Relaxed structures: F-43m GaP(110) on Pnnm FeP2(101)

3 cells of GaP(110) on 2 of FeP2(101), with [001] along [10-1]; the film is strained by +3.3% and −2.5% in the plane and −0.7% along its normal. The learned potential PET-MAD placed the film on the substrate, for up to three pairs of terminations. DFT then relaxed up to 6 Å on each side of the interface, with the rest of the substrate held and the rest of the film rigid, and the same atoms of each slab alone.

The interface (40 Fe, 30 Ga and 110 P atoms), relaxed in r2SCAN+rVV10:
180
Lattice="5.6158 0 0 0 11.2422 0 0 0 56" pbc="T T F"
P 5.399 3.595 7.419
P 2.589 4.847 7.417
P 5.399 9.216 7.419
P 2.589 10.468 7.417
Fe 3.391 2.865 7.764
Fe 0.584 5.574 7.761
Fe 3.391 8.486 7.764
Fe 0.584 11.195 7.761
P 4.145 0.76 7.901
P 1.336 2.056 7.902
P 4.145 6.381 7.901
P 1.336 7.677 7.902
P 4.111 3.536 9.659
P 1.305 4.899 9.656
P 4.111 9.157 9.659
P 1.305 10.521 9.656
Fe 4.841 0.008 10.067
Fe 2.03 2.805 10.066
Fe 4.841 5.629 10.067
Fe 2.03 8.426 10.066
P 2.793 0.748 10.445
P 5.598 2.064 10.446
P 2.793 6.369 10.445
P 5.598 7.685 10.446
P 2.808 3.545 12.004
P 0 4.886 12.004
P 2.808 9.166 12.004
P 0 10.508 12.004
Fe 3.544 0 12.409
Fe 0.736 2.811 12.409
Fe 3.544 5.621 12.409
Fe 0.736 8.432 12.409
P 1.471 0.735 12.815
P 4.279 2.076 12.815
P 1.471 6.356 12.815
P 4.279 7.697 12.815
P 1.499 3.545 14.378
P 4.307 4.886 14.378
P 1.499 9.166 14.378
P 4.307 10.508 14.378
Fe 2.235 0 14.784
Fe 5.043 2.811 14.784
Fe 2.235 5.621 14.784
Fe 5.043 8.432 14.784
P 0.163 0.735 15.189
P 2.971 2.076 15.189
P 0.163 6.356 15.189
P 2.971 7.697 15.189
P 0.191 3.545 16.752
P 2.999 4.886 16.752
P 0.191 9.166 16.752
P 2.999 10.508 16.752
Fe 0.927 0 17.158
Fe 3.735 2.811 17.158
Fe 0.927 5.621 17.158
Fe 3.735 8.432 17.158
P 4.47 0.735 17.563
P 1.662 2.076 17.563
P 4.47 6.356 17.563
P 1.662 7.697 17.563
P 4.498 3.545 19.126
P 1.69 4.886 19.126
P 4.498 9.166 19.126
P 1.69 10.508 19.126
Fe 5.234 0 19.532
Fe 2.426 2.811 19.532
Fe 5.234 5.621 19.532
Fe 2.426 8.432 19.532
P 3.162 0.735 19.937
P 0.354 2.076 19.937
P 3.162 6.356 19.937
P 0.354 7.697 19.937
P 3.19 3.545 21.5
P 0.382 4.886 21.5
P 3.19 9.166 21.5
P 0.382 10.508 21.5
Fe 3.925 0 21.906
Fe 1.117 2.811 21.906
Fe 3.925 5.621 21.906
Fe 1.117 8.432 21.906
P 1.853 0.735 22.311
P 4.661 2.076 22.311
P 1.853 6.356 22.311
P 4.661 7.697 22.311
P 1.881 3.545 23.874
P 4.689 4.886 23.874
P 1.881 9.166 23.874
P 4.689 10.508 23.874
Fe 2.617 0 24.28
Fe 5.425 2.811 24.28
Fe 2.617 5.621 24.28
Fe 5.425 8.432 24.28
P 0.554 0.732 24.698
P 3.351 2.071 24.669
P 0.549 6.355 24.702
P 3.356 7.698 24.688
P 0.575 3.537 26.244
P 3.368 4.879 26.245
P 0.578 9.164 26.268
P 3.38 10.508 26.258
Fe 4.105 2.818 26.607
Fe 1.318 5.61 26.684
Fe 4.11 8.434 26.667
Fe 1.344 11.235 26.662
P 4.875 0.746 26.993
P 2.063 2.059 27.046
P 4.844 6.359 27.05
P 2.065 7.689 27.085
P 4.815 3.576 28.55
P 4.879 9.214 28.632
P 1.963 4.847 28.738
P 2.007 10.512 28.815
Fe 0.005 0.071 28.916
Fe 2.788 2.79 28.974
Fe 5.538 5.663 28.973
Fe 2.828 8.45 29.113
P 3.594 0.757 29.368
P 0.687 2.152 29.444
P 3.434 6.319 29.422
P 0.747 7.71 29.404
P 3.303 2.057 31.095
Ga 5.288 10.735 31.113
P 3.649 9.024 31.211
Ga 5.3 3.29 31.316
P 4.056 5.445 31.348
Ga 5.301 7.399 31.565
P 0.898 10.989 33.147
Ga 2.264 1.636 33.163
Ga 2.454 5.375 33.177
Ga 2.421 9.174 33.194
P 0.967 3.562 33.256
P 1.107 7.276 33.338
P 3.753 1.639 35.043
Ga 5.174 3.52 35.127
P 3.793 5.394 35.114
Ga 5.194 7.269 35.132
P 3.798 9.16 35.106
Ga 5.195 11.026 35.099
Ga 2.392 1.652 37.01
P 0.976 3.526 37.01
Ga 2.392 5.399 37.01
P 0.976 7.274 37.01
Ga 2.392 9.147 37.01
P 0.976 11.021 37.01
P 3.784 1.653 38.918
Ga 5.2 3.526 38.918
P 3.784 5.4 38.918
Ga 5.2 7.273 38.918
P 3.784 9.147 38.918
Ga 5.2 11.021 38.918
Ga 2.392 1.652 40.827
P 0.976 3.526 40.827
Ga 2.392 5.399 40.827
P 0.976 7.274 40.827
Ga 2.392 9.147 40.827
P 0.976 11.021 40.827
P 3.784 1.653 42.735
Ga 5.2 3.526 42.735
P 3.784 5.4 42.735
Ga 5.2 7.273 42.735
P 3.784 9.147 42.735
Ga 5.2 11.021 42.735
Ga 2.38 1.652 44.619
Ga 2.38 5.399 44.619
Ga 2.38 9.146 44.619
P 0.953 3.525 44.656
P 0.953 7.273 44.656
P 0.953 11.02 44.656
P 3.788 1.649 46.538
P 3.788 5.396 46.538
P 3.788 9.143 46.538
Ga 5.201 3.522 46.62
Ga 5.201 7.27 46.62
Ga 5.201 11.017 46.62
Ga 2.008 1.645 48.03
Ga 2.008 5.393 48.03
Ga 2.008 9.14 48.03
P 0.835 3.519 48.641
P 0.835 7.266 48.641
P 0.835 11.013 48.641

The strained slab of F-43m GaP(110) alone (30 Ga and 30 P atoms), relaxed in r2SCAN+rVV10:
60
Lattice="5.6158 0 0 0 11.2422 0 0 0 30.72" pbc="T T F"
P 3.602 1.648 6.592
P 3.603 5.395 6.592
P 3.601 9.142 6.591
Ga 4.775 3.522 7.202
Ga 4.775 7.27 7.203
Ga 4.774 11.016 7.202
Ga 2.352 1.652 8.614
Ga 2.353 5.399 8.613
Ga 2.352 9.148 8.614
P 0.939 3.525 8.696
P 0.94 7.273 8.696
P 0.938 11.02 8.695
P 3.72 1.655 10.578
Ga 5.146 3.527 10.615
P 3.721 5.401 10.578
Ga 5.146 7.276 10.614
P 3.721 9.15 10.578
Ga 5.146 11.023 10.614
Ga 2.351 1.655 12.497
P 0.936 3.529 12.497
Ga 2.351 5.402 12.497
P 0.936 7.277 12.497
Ga 2.351 9.15 12.497
P 0.936 11.024 12.497
P 3.744 1.655 14.406
Ga 5.159 3.529 14.406
P 3.744 5.403 14.406
Ga 5.159 7.276 14.406
P 3.744 9.15 14.406
Ga 5.159 11.023 14.406
Ga 2.351 1.655 16.315
P 0.936 3.529 16.315
Ga 2.351 5.402 16.315
P 0.936 7.277 16.315
Ga 2.351 9.15 16.315
P 0.936 11.024 16.315
P 3.744 1.655 18.223
Ga 5.159 3.529 18.223
P 3.744 5.403 18.223
Ga 5.159 7.276 18.223
P 3.744 9.15 18.223
Ga 5.159 11.023 18.223
Ga 2.339 1.654 20.107
P 0.913 3.528 20.143
Ga 2.339 5.402 20.107
P 0.913 7.276 20.143
Ga 2.339 9.149 20.107
P 0.913 11.023 20.143
P 3.747 1.651 22.026
P 3.747 5.399 22.026
P 3.747 9.146 22.026
Ga 5.16 3.525 22.108
Ga 5.16 7.272 22.108
Ga 5.16 11.02 22.108
Ga 1.967 1.648 23.518
Ga 1.967 5.396 23.518
Ga 1.967 9.143 23.518
P 0.794 3.521 24.128
P 0.794 7.269 24.128
P 0.794 11.016 24.128
